Relaxed structures: CsRbFCl

A uniaxial stress strained CsRbFCl along [110]. Positive strain is tensile. Indices refer to the conventional cell of the ordered crystal (P4mm). The atoms and the rest of the lattice relaxed, so that the only stress is the imposed one.

CsRbFCl (P4mm), relaxed in vdW-DF-cx (SIESTA):
{"group": "P4mm", "cell": {"a": 4.423, "c": 6.871}, "sites": [["Cl", "1b", 0.5, 0.5, 0.5023], ["Cs", "1b", 0.5, 0.5, 0.9928], ["F", "1a", 0, 0, 0.0388], ["Rb", "1a", 0, 0, 0.4329]]}

CsRbFCl (P4mm), +0.5% uniaxial strain along [110], relaxed in PBE (VASP):
{"group": "Cmm2", "cell": {"a": 6.312, "b": 6.346, "c": 7.137}, "sites": [["Cl", "2b", 0, 0.5, 0.5024], ["Cs", "2b", 0, 0.5, 0.9898], ["F", "2a", 0, 0, 0.0482], ["Rb", "2a", 0, 0, 0.4263]]}

CsRbFCl (P4mm), +0.5% uniaxial strain along [110], relaxed in vdW-DF-cx (SIESTA):
{"group": "Cmm2", "cell": {"a": 6.253, "b": 6.287, "c": 6.857}, "sites": [["Cl", "2b", 0, 0.5, 0.5017], ["Cs", "2b", 0, 0.5, 0.9929], ["F", "2a", 0, 0, 0.0386], ["Rb", "2a", 0, 0, 0.4336]]}

CsRbFCl (P4mm), +1% uniaxial strain along [110], relaxed in PBE (VASP):
{"group": "Cmm2", "cell": {"a": 6.309, "b": 6.377, "c": 7.121}, "sites": [["Cl", "2b", 0, 0.5, 0.5017], ["Cs", "2b", 0, 0.5, 0.9901], ["F", "2a", 0, 0, 0.048], ["Rb", "2a", 0, 0, 0.427]]}

CsRbFCl (P4mm), +1% uniaxial strain along [110], relaxed in vdW-DF-cx (SIESTA):
{"group": "Cmm2", "cell": {"a": 6.254, "b": 6.318, "c": 6.837}, "sites": [["Cl", "2b", 0, 0.5, 0.5008], ["Cs", "2b", 0, 0.5, 0.993], ["F", "2a", 0, 0, 0.0385], ["Rb", "2a", 0, 0, 0.4345]]}

CsRbFCl (P4mm), +1.5% uniaxial strain along [110], relaxed in PBE (VASP):
{"group": "Cmm2", "cell": {"a": 6.306, "b": 6.409, "c": 7.107}, "sites": [["Cl", "2b", 0, 0.5, 0.5011], ["Cs", "2b", 0, 0.5, 0.9903], ["F", "2a", 0, 0, 0.0479], ["Rb", "2a", 0, 0, 0.4276]]}

CsRbFCl (P4mm), +1.5% uniaxial strain along [110], relaxed in vdW-DF-cx (SIESTA):
{"group": "Cmm2", "cell": {"a": 6.251, "b": 6.35, "c": 6.827}, "sites": [["Cl", "2b", 0, 0.5, 0.5004], ["Cs", "2b", 0, 0.5, 0.993], ["F", "2a", 0, 0, 0.0384], ["Rb", "2a", 0, 0, 0.435]]}

CsRbFCl (P4mm), +1.5% uniaxial strain along [110], other dimensions held, relaxed in PBE (VASP):
{"group": "Cmm2", "cell": {"a": 6.314, "b": 6.409, "c": 7.153}, "sites": [["Cl", "2b", 0, 0.5, 0.5013], ["Cs", "2b", 0, 0.5, 0.9901], ["F", "2a", 0, 0, 0.0491], ["Rb", "2a", 0, 0, 0.4263]]}

CsRbFCl (P4mm), +1.5% uniaxial strain along [110], other dimensions held, relaxed in vdW-DF-cx (SIESTA):
{"group": "Cmm2", "cell": {"a": 6.256, "b": 6.35, "c": 6.869}, "sites": [["Cl", "2b", 0, 0.5, 0.501], ["Cs", "2b", 0, 0.5, 0.9928], ["F", "2a", 0, 0, 0.0392], ["Rb", "2a", 0, 0, 0.4338]]}
